Relaxed structures from a DFT study of Th at the coincidence interface of Ir(111) with N-terminated TiN(111)

They can include metastable forms and reference structures, such as a clean host or a free molecule. Learned potentials proposed many of the starting structures, and made any amorphous part.

A slab (Ir93N52ThTi39), relaxed in r2SCAN with the first 42 atoms held:
185
Lattice="10.8748 0 0 -5.4374 9.4178 0 0 0 32.82" pbc="T T F"
Ti 7.55 0.943 12.436
Ti 2.505 2.425 12.401
Ti 5.468 3.04 12.425
Ti 3.389 5.272 12.439
Ti 1.255 7.512 12.445
Ti 4.16 8.182 12.442
Ti -3.866 8.955 12.449
Ti 4.538 0.226 12.466
Ti -0.409 1.743 12.467
Ti 8.428 3.881 12.514
Ti 0.479 4.67 12.451
Ti 6.262 5.952 12.511
Ti -1.74 6.808 12.533
N 2.851 0.74 13.329
N 0.884 2.955 13.33
N 3.794 3.553 13.324
N 10.812 0.065 13.394
N 5.825 1.366 13.387
N 6.695 4.219 13.409
N -1.159 5.136 13.415
N 1.765 5.807 13.392
N 4.616 6.474 13.442
N -3.465 7.292 13.416
N -0.461 7.974 13.44
N 8.801 2.199 13.454
N 2.506 8.688 13.609
Ir -0.15 0.739 15.307
Ir 2.589 0.84 15.314
Ir 7.947 0.832 15.347
Ir 5.299 0.951 15.302
Ir -1.645 3.09 15.284
Ir 1.109 3.146 15.314
Ir 3.842 3.274 15.309
Ir 6.533 3.368 15.304
Ir -0.319 5.431 15.304
Ir 2.393 5.567 15.305
Ir 5.172 5.687 15.282
Ir -4.112 7.881 15.308
Ir -1.414 7.909 15.284
Ir 1.184 7.924 15.351
Ir 3.858 7.929 15.352
Ir -2.922 5.562 15.462
Th 6.285 6.035 5.005
N 6.674 4.449 6.41
N 4.709 6.489 6.404
N -3.423 7.168 6.416
N 2.925 0.695 6.474
N 5.868 1.459 6.473
N 8.762 2.188 6.481
N 0.832 2.9 6.473
N 3.795 3.641 6.516
N -1.288 5.087 6.532
N 1.693 5.807 6.476
N -0.44 7.963 6.481
N 2.519 8.675 6.473
N 5.44 9.383 6.522
Ti 4.181 1.907 7.246
Ti 0.837 9.167 7.247
Ti 9.177 0.497 7.259
Ti 1.261 1.222 7.253
Ti 7.099 2.643 7.277
Ti -0.837 3.368 7.269
Ti 2.08 4.102 7.252
Ti 0.023 6.28 7.268
Ti 2.924 7.008 7.273
Ti -2.075 8.453 7.284
Ti 4.94 4.752 7.525
Ti -2.816 5.522 7.541
Ti 5.829 7.845 7.525
N 4.593 0.234 8.723
N 7.532 0.964 8.729
N -0.425 1.703 8.75
N 2.5 2.402 8.743
N 5.458 3.134 8.737
N 3.358 5.324 8.733
N 1.254 7.483 8.729
N 4.177 8.197 8.74
N -3.762 8.915 8.747
N 8.354 3.868 8.758
N 0.425 4.592 8.757
N 6.28 6.028 8.833
N -1.686 6.766 8.762
Ti 10.827 0.047 9.941
Ti 2.891 0.687 9.885
Ti 5.824 1.415 9.886
Ti 8.753 2.2 9.924
Ti 0.82 2.913 9.884
Ti 3.762 3.592 9.916
Ti 1.742 5.793 9.901
Ti -0.393 7.92 9.918
Ti 2.53 8.705 9.906
Ti 6.699 4.345 9.985
Ti -1.221 5.082 9.973
Ti 4.625 6.529 9.98
Ti -3.372 7.227 9.997
N 9.183 0.485 11.141
N 1.242 1.219 11.088
N 4.182 1.901 11.079
N 7.115 2.622 11.122
N -0.834 3.38 11.122
N 2.094 4.106 11.085
N 5.018 4.811 11.126
N 0.023 6.298 11.132
N 2.924 7.014 11.134
N 5.833 7.739 11.144
N -2.092 8.451 11.115
N 0.843 9.165 11.12
N -2.918 5.55 11.178
Ir 1.195 0.068 17.504
Ir 3.902 0.08 17.517
Ir 6.591 0.083 17.528
Ir 9.326 0.065 17.526
Ir -0.204 2.395 17.505
Ir 2.516 2.421 17.495
Ir 7.919 2.411 17.496
Ir 5.213 2.457 17.502
Ir -1.57 4.728 17.542
Ir 1.135 4.746 17.504
Ir 3.849 4.791 17.51
Ir 6.552 4.807 17.538
Ir -2.876 7.15 17.545
Ir -0.175 7.114 17.513
Ir 2.506 7.118 17.53
Ir 5.238 7.163 17.499
Ir 1.156 1.637 19.725
Ir 3.873 1.647 19.742
Ir 6.591 1.646 19.716
Ir 9.309 1.633 19.722
Ir -0.21 3.987 19.728
Ir 2.51 3.988 19.735
Ir 5.235 3.997 19.744
Ir 7.948 3.989 19.731
Ir -1.568 6.344 19.748
Ir 1.158 6.339 19.734
Ir 6.588 6.346 19.732
Ir 3.871 6.351 19.734
Ir -2.92 8.694 19.741
Ir -0.189 8.708 19.741
Ir 2.519 8.699 19.721
Ir 5.239 8.7 19.714
Ir -4.277 7.921 21.947
Ir -0.209 0.853 21.95
Ir 2.512 0.861 21.963
Ir 5.243 0.852 21.958
Ir 7.955 0.853 21.953
Ir -1.569 3.203 21.956
Ir 1.163 3.205 21.956
Ir 3.874 3.201 21.971
Ir 6.58 3.212 21.953
Ir -0.2 5.55 21.962
Ir -2.922 5.561 21.961
Ir 2.514 5.569 21.967
Ir 5.235 5.564 21.972
Ir -1.564 7.911 21.976
Ir 1.165 7.92 21.963
Ir 3.878 7.909 21.953
Ir 1.133 0.066 24.147
Ir 3.891 0.07 24.145
Ir 1.175 4.785 24.147
Ir -2.926 7.131 24.139
Ir -0.192 7.141 24.143
Ir 6.608 0.078 24.161
Ir 9.312 0.073 24.175
Ir -0.237 2.405 24.189
Ir 2.531 2.431 24.16
Ir 7.952 2.421 24.179
Ir 5.228 2.466 24.197
Ir -1.579 4.759 24.152
Ir 3.879 4.782 24.199
Ir 6.541 4.773 24.197
Ir 2.55 7.108 24.193
Ir 5.207 7.093 24.191
Ir 1.175 1.601 26.299
Ir 3.845 1.606 26.306
Ir 6.617 1.669 26.286
Ir 2.385 3.917 26.294
Ir -0.227 4.029 26.299
Ir 7.924 3.959 26.29
Ir -1.55 6.346 26.324
Ir 1.113 6.338 26.304
Ir 6.707 6.416 26.293
Ir -2.915 8.711 26.327
Ir -0.168 8.72 26.328
Ir 2.554 8.707 26.285
Ir 5.191 8.695 26.289

A slab (Ir92N52ThTi39), relaxed in r2SCAN with the first 42 atoms held:
184
Lattice="10.8748 0 0 -5.4374 9.4178 0 0 0 32.82" pbc="T T F"
Ti 7.55 0.943 12.436
Ti 2.505 2.425 12.401
Ti 5.468 3.04 12.425
Ti 3.389 5.272 12.439
Ti 1.255 7.512 12.445
Ti 4.16 8.182 12.442
Ti -3.866 8.955 12.449
Ti 4.538 0.226 12.466
Ti -0.409 1.743 12.467
Ti 8.428 3.881 12.514
Ti 0.479 4.67 12.451
Ti 6.262 5.952 12.511
Ti -1.74 6.808 12.533
N 2.851 0.74 13.329
N 0.884 2.955 13.33
N 3.794 3.553 13.324
N 10.812 0.065 13.394
N 5.825 1.366 13.387
N 6.695 4.219 13.409
N -1.159 5.136 13.415
N 1.765 5.807 13.392
N 4.616 6.474 13.442
N -3.465 7.292 13.416
N -0.461 7.974 13.44
N 8.801 2.199 13.454
N 2.506 8.688 13.609
Ir -0.15 0.739 15.307
Ir 2.589 0.84 15.314
Ir 7.947 0.832 15.347
Ir 5.299 0.951 15.302
Ir -1.645 3.09 15.284
Ir 1.109 3.146 15.314
Ir 3.842 3.274 15.309
Ir 6.533 3.368 15.304
Ir -0.319 5.431 15.304
Ir 2.393 5.567 15.305
Ir 5.172 5.687 15.282
Ir -4.112 7.881 15.308
Ir -1.414 7.909 15.284
Ir 1.184 7.924 15.351
Ir 3.858 7.929 15.352
Ir -2.922 5.562 15.462
N 2.924 0.715 6.504
N 5.857 1.442 6.509
N 8.78 2.173 6.516
N 0.831 2.897 6.504
N 3.767 3.619 6.501
N 6.696 4.344 6.516
N -1.259 5.071 6.519
N 1.671 5.795 6.51
N 4.605 6.517 6.514
N -3.348 7.237 6.519
N -0.422 7.96 6.517
N 2.508 8.689 6.512
N 5.434 9.413 6.512
Ti 1.253 1.207 7.239
Ti 4.18 1.926 7.235
Ti 2.092 4.101 7.236
Ti 5.021 4.828 7.249
Ti 2.931 6.999 7.25
Ti 9.198 0.482 7.252
Ti 7.103 2.653 7.256
Ti -0.842 3.378 7.256
Ti -2.929 5.551 7.268
Ti 0 6.269 7.261
Ti 5.859 7.728 7.259
Ti -2.092 8.445 7.256
Ti 0.834 9.167 7.252
N 4.594 0.233 8.787
N 7.529 0.962 8.792
N -0.42 1.693 8.787
N 2.508 2.41 8.778
N 5.444 3.137 8.788
N 8.367 3.868 8.808
N 0.41 4.591 8.793
N 3.35 5.306 8.783
N 6.28 6.03 8.807
N -1.682 6.755 8.812
N 1.252 7.483 8.793
N 4.181 8.206 8.792
N -3.766 8.923 8.794
Ti 10.839 0.026 9.909
Ti 2.92 0.706 9.874
Ti 5.85 1.399 9.902
Ti 8.751 2.167 9.926
Ti 0.82 2.911 9.878
Ti 3.782 3.62 9.864
Ti 6.695 4.335 9.918
Ti -1.252 5.077 9.927
Ti 1.712 5.805 9.904
Ti 4.617 6.545 9.922
Ti -3.356 7.245 9.926
Ti -0.4 7.94 9.932
Ti 2.511 8.686 9.914
N 9.194 0.479 11.139
N 1.24 1.211 11.084
N 4.182 1.914 11.078
N 7.116 2.635 11.124
N -0.839 3.385 11.118
N 2.102 4.109 11.08
N 5.027 4.821 11.108
N 0.013 6.287 11.13
N 2.932 7.006 11.136
N 5.837 7.729 11.127
N -2.101 8.446 11.119
N 0.84 9.166 11.138
N -2.929 5.551 11.16
Ir 1.196 0.066 17.502
Ir 3.9 0.08 17.517
Ir 6.586 0.08 17.545
Ir 9.326 0.064 17.528
Ir -0.205 2.393 17.504
Ir 2.516 2.421 17.494
Ir 7.919 2.409 17.499
Ir 5.211 2.455 17.502
Ir -1.57 4.727 17.542
Ir 1.136 4.745 17.503
Ir 3.848 4.791 17.505
Ir 6.552 4.808 17.538
Ir -2.874 7.149 17.546
Ir -0.175 7.112 17.512
Ir 2.506 7.116 17.53
Ir 5.24 7.162 17.5
Ir 1.156 1.638 19.725
Ir 3.869 1.647 19.741
Ir 6.586 1.647 19.715
Ir 9.31 1.633 19.719
Ir -0.209 3.985 19.728
Ir 2.511 3.987 19.736
Ir 5.235 4.003 19.742
Ir 7.95 3.991 19.731
Ir -1.57 6.339 19.749
Ir 1.158 6.334 19.732
Ir 3.878 6.347 19.731
Ir 6.594 6.348 19.742
Ir -2.925 8.693 19.742
Ir 2.516 8.694 19.719
Ir 5.243 8.7 19.713
Ir -0.2 8.701 19.751
Ir 7.948 0.849 21.944
Ir 6.579 3.187 21.919
Ir 3.857 7.92 21.918
Ir -0.207 0.852 21.956
Ir 2.511 0.858 21.963
Ir 5.232 0.853 21.962
Ir -1.568 3.205 21.962
Ir 1.168 3.207 21.958
Ir 3.881 3.208 21.974
Ir -0.202 5.55 21.961
Ir -2.924 5.562 21.975
Ir 2.525 5.57 21.969
Ir 5.24 5.566 21.983
Ir -4.277 7.917 21.961
Ir -1.557 7.914 21.954
Ir 1.161 7.91 21.965
Ir 3.875 0.05 24.138
Ir 9.289 0.075 24.134
Ir 7.942 2.4 24.137
Ir -0.214 7.133 24.135
Ir 1.14 0.046 24.18
Ir 6.585 0.063 24.159
Ir -0.226 2.411 24.191
Ir 2.544 2.432 24.164
Ir 5.24 2.459 24.192
Ir -1.591 4.772 24.185
Ir 1.184 4.791 24.151
Ir 3.907 4.797 24.232
Ir 6.576 4.76 24.2
Ir -2.967 7.106 24.233
Ir 2.55 7.119 24.184
Ir 5.214 7.13 24.192
Ir 1.218 1.63 26.322
Ir 3.878 1.621 26.312
Ir 6.623 1.648 26.292
Ir 8.028 3.818 26.302
Ir -0.179 4.045 26.321
Ir 2.446 3.951 26.285
Ir -1.522 6.339 26.34
Ir 1.146 6.355 26.309
Ir -2.908 8.732 26.344
Ir -0.229 8.683 26.325
Ir 2.54 8.716 26.291
Ir 5.121 8.854 26.301
Th 6.211 6.133 26.699

A slab (Ir92N52ThTi39), relaxed in r2SCAN with the first 42 atoms held:
184
Lattice="10.8748 0 0 -5.4374 9.4178 0 0 0 32.82" pbc="T T F"
Ti 7.55 0.943 12.436
Ti 2.505 2.425 12.401
Ti 5.468 3.04 12.425
Ti 3.389 5.272 12.439
Ti 1.255 7.512 12.445
Ti 4.16 8.182 12.442
Ti -3.866 8.955 12.449
Ti 4.538 0.226 12.466
Ti -0.409 1.743 12.467
Ti 8.428 3.881 12.514
Ti 0.479 4.67 12.451
Ti 6.262 5.952 12.511
Ti -1.74 6.808 12.533
N 2.851 0.74 13.329
N 0.884 2.955 13.33
N 3.794 3.553 13.324
N 10.812 0.065 13.394
N 5.825 1.366 13.387
N 6.695 4.219 13.409
N -1.159 5.136 13.415
N 1.765 5.807 13.392
N 4.616 6.474 13.442
N -3.465 7.292 13.416
N -0.461 7.974 13.44
N 8.801 2.199 13.454
N 2.506 8.688 13.609
Ir -0.15 0.739 15.307
Ir 2.589 0.84 15.314
Ir 7.947 0.832 15.347
Ir 5.299 0.951 15.302
Ir -1.645 3.09 15.284
Ir 1.109 3.146 15.314
Ir 3.842 3.274 15.309
Ir 6.533 3.368 15.304
Ir -0.319 5.431 15.304
Ir 2.393 5.567 15.305
Ir 5.172 5.687 15.282
Ir -4.112 7.881 15.308
Ir -1.414 7.909 15.284
Ir 1.184 7.924 15.351
Ir 3.858 7.929 15.352
Ir -2.922 5.562 15.462
N 2.924 0.715 6.504
N 5.857 1.442 6.509
N 8.78 2.173 6.516
N 0.831 2.898 6.504
N 3.767 3.619 6.501
N 6.695 4.344 6.516
N -1.259 5.071 6.519
N 1.671 5.795 6.51
N 4.605 6.517 6.514
N -3.348 7.237 6.519
N -0.422 7.96 6.517
N 2.508 8.69 6.512
N 5.434 9.413 6.511
Ti 1.252 1.207 7.239
Ti 4.179 1.926 7.235
Ti 2.092 4.101 7.236
Ti 5.02 4.828 7.25
Ti 2.931 7 7.25
Ti 9.198 0.482 7.252
Ti 7.103 2.653 7.256
Ti -0.842 3.378 7.256
Ti -2.929 5.551 7.267
Ti 0 6.269 7.261
Ti 5.859 7.729 7.259
Ti -2.092 8.445 7.256
Ti 0.834 9.167 7.252
N 4.594 0.233 8.787
N 7.529 0.961 8.792
N -0.42 1.693 8.786
N 2.508 2.41 8.778
N 5.444 3.137 8.788
N 8.366 3.868 8.808
N 0.41 4.591 8.793
N 3.35 5.306 8.783
N 6.28 6.03 8.807
N -1.682 6.755 8.812
N 1.252 7.483 8.794
N 4.181 8.206 8.792
N -3.767 8.923 8.794
Ti 10.839 0.026 9.909
Ti 2.92 0.706 9.874
Ti 5.849 1.399 9.903
Ti 8.75 2.166 9.927
Ti 0.819 2.91 9.877
Ti 3.782 3.62 9.865
Ti 6.696 4.333 9.918
Ti -1.253 5.077 9.927
Ti 1.712 5.804 9.905
Ti 4.616 6.544 9.922
Ti -3.357 7.244 9.925
Ti -0.401 7.939 9.931
Ti 2.511 8.686 9.913
N 9.194 0.479 11.139
N 1.239 1.211 11.084
N 4.182 1.914 11.078
N 7.116 2.635 11.124
N -0.839 3.385 11.119
N 2.102 4.109 11.08
N 5.026 4.821 11.108
N 0.012 6.288 11.13
N 2.932 7.006 11.136
N 5.837 7.728 11.126
N -2.102 8.446 11.119
N 0.84 9.165 11.138
N -2.93 5.551 11.16
Ir 1.196 0.066 17.504
Ir 3.901 0.081 17.517
Ir 6.591 0.081 17.528
Ir 9.325 0.064 17.526
Ir -0.203 2.393 17.507
Ir 2.517 2.422 17.508
Ir 7.92 2.409 17.498
Ir 5.216 2.459 17.501
Ir -1.57 4.728 17.541
Ir 1.133 4.746 17.503
Ir 3.848 4.79 17.508
Ir 6.553 4.805 17.538
Ir -2.877 7.149 17.546
Ir -0.174 7.113 17.512
Ir 2.506 7.117 17.533
Ir 5.238 7.162 17.499
Ir 1.153 1.633 19.729
Ir 3.879 1.645 19.743
Ir 6.596 1.641 19.716
Ir 9.306 1.63 19.721
Ir -0.215 3.986 19.727
Ir 2.507 3.993 19.738
Ir 5.236 3.997 19.742
Ir 7.947 3.989 19.731
Ir -1.569 6.341 19.748
Ir 1.156 6.344 19.737
Ir 6.588 6.345 19.73
Ir 3.871 6.353 19.732
Ir -2.92 8.69 19.739
Ir -0.187 8.703 19.737
Ir 2.518 8.699 19.73
Ir 5.235 8.695 19.712
Ir -0.195 0.86 21.923
Ir 5.232 0.861 21.93
Ir 2.516 5.554 21.945
Ir 7.957 0.848 21.974
Ir 2.514 0.859 21.953
Ir -1.572 3.197 21.96
Ir 1.156 3.204 21.955
Ir 3.871 3.208 21.971
Ir 6.583 3.207 21.955
Ir -2.923 5.559 21.967
Ir -0.198 5.551 21.961
Ir 5.23 5.563 21.966
Ir -4.283 7.915 21.952
Ir -1.56 7.91 21.973
Ir 1.168 7.928 21.981
Ir 3.871 7.904 21.965
Ir 1.15 0.083 24.109
Ir 3.902 0.08 24.125
Ir 5.218 2.452 24.148
Ir 1.182 4.785 24.136
Ir -2.923 7.133 24.138
Ir -0.173 7.153 24.149
Ir 9.332 0.045 24.185
Ir 6.627 0.075 24.222
Ir -0.238 2.391 24.186
Ir 2.53 2.433 24.162
Ir 7.952 2.397 24.203
Ir -1.576 4.749 24.156
Ir 3.872 4.787 24.204
Ir 6.539 4.777 24.193
Ir 2.524 7.13 24.245
Ir 5.175 7.1 24.22
Ir 1.171 1.609 26.297
Ir 3.849 1.615 26.296
Ir 6.5 1.852 26.331
Ir 2.373 3.926 26.295
Ir -0.268 3.96 26.309
Ir 7.921 3.967 26.303
Ir -1.553 6.343 26.329
Ir 1.046 6.258 26.298
Ir 6.714 6.383 26.292
Ir -2.854 8.708 26.349
Ir -0.22 8.661 26.331
Ir 5.388 8.693 26.298
Th 2.666 8.86 26.828

A slab (Ir92N52ThTi39), relaxed in r2SCAN with the first 42 atoms held:
184
Lattice="10.8748 0 0 -5.4374 9.4178 0 0 0 32.82" pbc="T T F"
Ti 7.55 0.943 12.436
Ti 2.505 2.425 12.401
Ti 5.468 3.04 12.425
Ti 3.389 5.272 12.439
Ti 1.255 7.512 12.445
Ti 4.16 8.182 12.442
Ti -3.866 8.955 12.449
Ti 4.538 0.226 12.466
Ti -0.409 1.743 12.467
Ti 8.428 3.881 12.514
Ti 0.479 4.67 12.451
Ti 6.262 5.952 12.511
Ti -1.74 6.808 12.533
N 2.851 0.74 13.329
N 0.884 2.955 13.33
N 3.794 3.553 13.324
N 10.812 0.065 13.394
N 5.825 1.366 13.387
N 6.695 4.219 13.409
N -1.159 5.136 13.415
N 1.765 5.807 13.392
N 4.616 6.474 13.442
N -3.465 7.292 13.416
N -0.461 7.974 13.44
N 8.801 2.199 13.454
N 2.506 8.688 13.609
Ir -0.15 0.739 15.307
Ir 2.589 0.84 15.314
Ir 7.947 0.832 15.347
Ir 5.299 0.951 15.302
Ir -1.645 3.09 15.284
Ir 1.109 3.146 15.314
Ir 3.842 3.274 15.309
Ir 6.533 3.368 15.304
Ir -0.319 5.431 15.304
Ir 2.393 5.567 15.305
Ir 5.172 5.687 15.282
Ir -4.112 7.881 15.308
Ir -1.414 7.909 15.284
Ir 1.184 7.924 15.351
Ir 3.858 7.929 15.352
Ir -2.922 5.562 15.462
N 2.924 0.715 6.504
N 5.857 1.442 6.509
N 8.78 2.173 6.516
N 0.831 2.898 6.504
N 3.767 3.619 6.501
N 6.696 4.344 6.516
N -1.259 5.071 6.519
N 1.671 5.795 6.51
N 4.605 6.517 6.514
N -3.348 7.238 6.519
N -0.422 7.96 6.517
N 2.508 8.69 6.511
N 5.434 9.413 6.511
Ti 1.253 1.207 7.239
Ti 4.18 1.926 7.234
Ti 2.092 4.101 7.236
Ti 5.021 4.828 7.25
Ti 2.931 7 7.25
Ti 9.198 0.482 7.252
Ti 7.103 2.653 7.256
Ti -0.842 3.379 7.256
Ti -2.929 5.551 7.268
Ti 0 6.269 7.261
Ti 5.859 7.729 7.259
Ti -2.092 8.445 7.256
Ti 0.834 9.168 7.251
N 4.594 0.233 8.787
N 7.529 0.961 8.792
N -0.42 1.693 8.786
N 2.507 2.41 8.777
N 5.444 3.137 8.788
N 8.366 3.868 8.808
N 0.41 4.591 8.793
N 3.35 5.306 8.782
N 6.28 6.029 8.807
N -1.682 6.755 8.812
N 1.252 7.483 8.794
N 4.181 8.206 8.792
N -3.767 8.924 8.794
Ti 10.838 0.026 9.909
Ti 2.919 0.706 9.873
Ti 5.848 1.399 9.902
Ti 8.75 2.167 9.926
Ti 0.819 2.91 9.877
Ti 3.781 3.621 9.866
Ti 6.694 4.333 9.918
Ti -1.253 5.077 9.927
Ti 1.712 5.805 9.905
Ti 4.616 6.544 9.922
Ti -3.357 7.244 9.926
Ti -0.402 7.938 9.931
Ti 2.51 8.686 9.913
N 9.193 0.479 11.139
N 1.239 1.211 11.084
N 4.181 1.913 11.078
N 7.115 2.635 11.123
N -0.839 3.385 11.118
N 2.102 4.109 11.08
N 5.026 4.821 11.108
N 0.012 6.288 11.13
N 2.932 7.006 11.136
N 5.837 7.728 11.126
N -2.102 8.446 11.119
N 0.84 9.166 11.138
N -2.93 5.551 11.16
Ir 1.196 0.065 17.501
Ir 3.899 0.078 17.509
Ir 6.592 0.079 17.525
Ir 9.326 0.064 17.533
Ir -0.205 2.395 17.503
Ir 2.509 2.421 17.509
Ir 7.922 2.409 17.495
Ir 5.221 2.452 17.507
Ir -1.569 4.727 17.541
Ir 1.134 4.745 17.498
Ir 3.85 4.796 17.52
Ir 6.556 4.806 17.539
Ir -2.875 7.148 17.546
Ir -0.172 7.109 17.509
Ir 2.507 7.118 17.531
Ir 5.242 7.165 17.499
Ir 1.151 1.631 19.736
Ir 3.871 1.641 19.727
Ir 6.597 1.638 19.713
Ir 9.313 1.63 19.727
Ir -0.211 3.985 19.729
Ir 2.505 3.993 19.741
Ir 5.234 3.998 19.737
Ir 7.951 3.989 19.73
Ir -1.564 6.341 19.749
Ir 1.159 6.348 19.738
Ir 6.593 6.349 19.736
Ir 3.877 6.354 19.726
Ir -2.916 8.697 19.733
Ir -0.196 8.706 19.722
Ir 2.523 8.701 19.732
Ir 5.238 8.702 19.723
Ir 5.226 0.864 21.922
Ir 6.571 3.204 21.929
Ir 2.52 5.566 21.949
Ir -0.217 0.842 21.976
Ir 2.503 0.855 21.964
Ir 7.964 0.85 21.966
Ir -1.568 3.182 21.968
Ir 1.154 3.199 21.956
Ir 3.862 3.211 21.963
Ir -2.917 5.558 21.963
Ir -0.193 5.551 21.96
Ir 5.232 5.568 21.964
Ir -4.292 7.927 21.974
Ir -1.562 7.914 21.965
Ir 1.186 7.934 21.978
Ir 3.883 7.932 21.973
Ir 3.893 0.081 24.128
Ir 6.598 0.055 24.136
Ir 7.954 2.426 24.148
Ir 5.222 2.453 24.118
Ir 1.179 4.772 24.131
Ir 1.115 0.072 24.163
Ir -0.252 2.383 24.189
Ir 2.509 2.432 24.164
Ir 6.563 4.749 24.17
Ir -1.555 4.752 24.167
Ir 3.895 4.774 24.199
Ir -2.902 7.114 24.155
Ir -0.166 7.144 24.165
Ir 5.222 7.115 24.17
Ir 2.541 7.188 24.177
Th 8.669 0.301 26.189
Ir 1.157 1.602 26.304
Ir 3.84 1.592 26.291
Ir 6.451 1.909 26.316
Ir -0.181 4.022 26.318
Ir 2.469 3.975 26.297
Ir 7.986 3.975 26.306
Ir -1.5 6.347 26.333
Ir 1.172 6.308 26.313
Ir 6.697 6.253 26.301
Ir 3.87 6.384 26.278
Ir -2.811 8.684 26.349
Ir -0.171 8.693 26.308
Ir 5.487 8.537 26.418

A slab (Ir93N52Ti39), relaxed in r2SCAN with the first 42 atoms held:
184
Lattice="10.8748 0 0 -5.4374 9.4178 0 0 0 32.82" pbc="T T F"
Ti 7.55 0.943 12.436
Ti 2.505 2.425 12.401
Ti 5.468 3.04 12.425
Ti 3.389 5.272 12.439
Ti 1.255 7.512 12.445
Ti 4.16 8.182 12.442
Ti -3.866 8.955 12.449
Ti 4.538 0.226 12.466
Ti -0.409 1.743 12.467
Ti 8.428 3.881 12.514
Ti 0.479 4.67 12.451
Ti 6.262 5.952 12.511
Ti -1.74 6.808 12.533
N 2.851 0.74 13.329
N 0.884 2.955 13.33
N 3.794 3.553 13.324
N 10.812 0.065 13.394
N 5.825 1.366 13.387
N 6.695 4.219 13.409
N -1.159 5.136 13.415
N 1.765 5.807 13.392
N 4.616 6.474 13.442
N -3.465 7.292 13.416
N -0.461 7.974 13.44
N 8.801 2.199 13.454
N 2.506 8.688 13.609
Ir -0.15 0.739 15.307
Ir 2.589 0.84 15.314
Ir 7.947 0.832 15.347
Ir 5.299 0.951 15.302
Ir -1.645 3.09 15.284
Ir 1.109 3.146 15.314
Ir 3.842 3.274 15.309
Ir 6.533 3.368 15.304
Ir -0.319 5.431 15.304
Ir 2.393 5.567 15.305
Ir 5.172 5.687 15.282
Ir -4.112 7.881 15.308
Ir -1.414 7.909 15.284
Ir 1.184 7.924 15.351
Ir 3.858 7.929 15.352
Ir -2.922 5.562 15.462
N 2.925 0.715 6.504
N 5.857 1.442 6.509
N 8.78 2.173 6.516
N 0.831 2.898 6.504
N 3.767 3.619 6.5
N 6.696 4.344 6.516
N -1.259 5.071 6.519
N 1.671 5.795 6.51
N 4.605 6.518 6.514
N -3.348 7.238 6.519
N -0.422 7.96 6.517
N 2.508 8.69 6.512
N 5.434 9.413 6.511
Ti 1.253 1.207 7.239
Ti 4.18 1.926 7.234
Ti 2.092 4.101 7.236
Ti 5.02 4.828 7.25
Ti 2.931 6.999 7.25
Ti 9.198 0.482 7.252
Ti 7.103 2.653 7.256
Ti -0.842 3.379 7.256
Ti -2.929 5.551 7.268
Ti 0 6.269 7.261
Ti 5.859 7.729 7.259
Ti -2.091 8.445 7.256
Ti 0.834 9.168 7.251
N 4.594 0.233 8.787
N 7.529 0.961 8.792
N -0.42 1.693 8.786
N 2.508 2.411 8.777
N 5.444 3.137 8.788
N 8.366 3.868 8.808
N 0.41 4.591 8.793
N 3.35 5.306 8.782
N 6.28 6.03 8.807
N -1.681 6.755 8.812
N 1.252 7.483 8.794
N 4.181 8.206 8.792
N -3.767 8.924 8.794
Ti 10.839 0.026 9.909
Ti 2.919 0.706 9.874
Ti 5.848 1.399 9.902
Ti 8.75 2.167 9.926
Ti 0.819 2.91 9.878
Ti 3.781 3.621 9.864
Ti 6.695 4.333 9.918
Ti -1.252 5.077 9.927
Ti 1.712 5.805 9.905
Ti 4.616 6.544 9.922
Ti -3.358 7.244 9.926
Ti -0.402 7.939 9.931
Ti 2.51 8.685 9.913
N 9.193 0.479 11.139
N 1.239 1.211 11.084
N 4.182 1.914 11.078
N 7.115 2.635 11.123
N -0.84 3.385 11.118
N 2.102 4.109 11.08
N 5.026 4.821 11.108
N 0.012 6.287 11.13
N 2.931 7.006 11.136
N 5.837 7.729 11.127
N -2.101 8.446 11.119
N 0.84 9.165 11.138
N -2.93 5.551 11.16
Ir 1.197 0.066 17.503
Ir 3.899 0.081 17.511
Ir 6.591 0.081 17.526
Ir 9.327 0.064 17.525
Ir -0.203 2.394 17.509
Ir 2.517 2.422 17.503
Ir 7.92 2.408 17.496
Ir 5.215 2.457 17.503
Ir -1.57 4.727 17.541
Ir 1.135 4.745 17.506
Ir 3.85 4.789 17.513
Ir 6.555 4.805 17.539
Ir -2.874 7.148 17.545
Ir -0.172 7.11 17.512
Ir 2.508 7.118 17.533
Ir 5.241 7.162 17.501
Ir 1.153 1.633 19.738
Ir 3.881 1.639 19.739
Ir 6.597 1.638 19.714
Ir 9.311 1.63 19.722
Ir -0.211 3.985 19.731
Ir 2.506 3.994 19.745
Ir 5.237 3.994 19.745
Ir 7.951 3.985 19.733
Ir -1.563 6.341 19.747
Ir 1.159 6.343 19.737
Ir 6.595 6.345 19.734
Ir 3.876 6.356 19.728
Ir -2.911 8.697 19.731
Ir -0.193 8.706 19.728
Ir 2.519 8.7 19.729
Ir 5.243 8.7 19.714
Ir 5.236 0.852 21.944
Ir 6.58 3.205 21.945
Ir -0.2 0.855 21.95
Ir 2.518 0.855 21.963
Ir 7.956 0.851 21.963
Ir -1.567 3.198 21.96
Ir 1.16 3.205 21.965
Ir 3.872 3.209 21.978
Ir -2.913 5.556 21.959
Ir -0.195 5.55 21.967
Ir 2.515 5.566 21.959
Ir 5.239 5.559 21.962
Ir -4.274 7.916 21.955
Ir -1.555 7.914 21.965
Ir 1.171 7.927 21.978
Ir 3.877 7.912 21.952
Ir 3.9 0.07 24.134
Ir 1.176 4.777 24.135
Ir -2.902 7.114 24.138
Ir 1.138 0.079 24.15
Ir 6.649 0.073 24.235
Ir 9.319 0.071 24.171
Ir -0.239 2.392 24.211
Ir 2.52 2.436 24.16
Ir 7.952 2.389 24.205
Ir 5.232 2.456 24.167
Ir -1.567 4.743 24.16
Ir 3.91 4.763 24.21
Ir 6.577 4.753 24.169
Ir -0.172 7.145 24.16
Ir 5.211 7.11 24.163
Ir 2.528 7.176 24.208
Ir 1.179 1.606 26.307
Ir 3.837 1.605 26.299
Ir 6.441 1.762 26.27
Ir -0.19 4.03 26.301
Ir 2.457 3.978 26.307
Ir 7.93 3.979 26.287
Ir -1.538 6.326 26.335
Ir 1.155 6.303 26.305
Ir 6.653 6.338 26.287
Ir 3.845 6.379 26.277
Ir 5.361 8.608 26.303
Ir -2.894 8.685 26.327
Ir -0.231 8.698 26.307
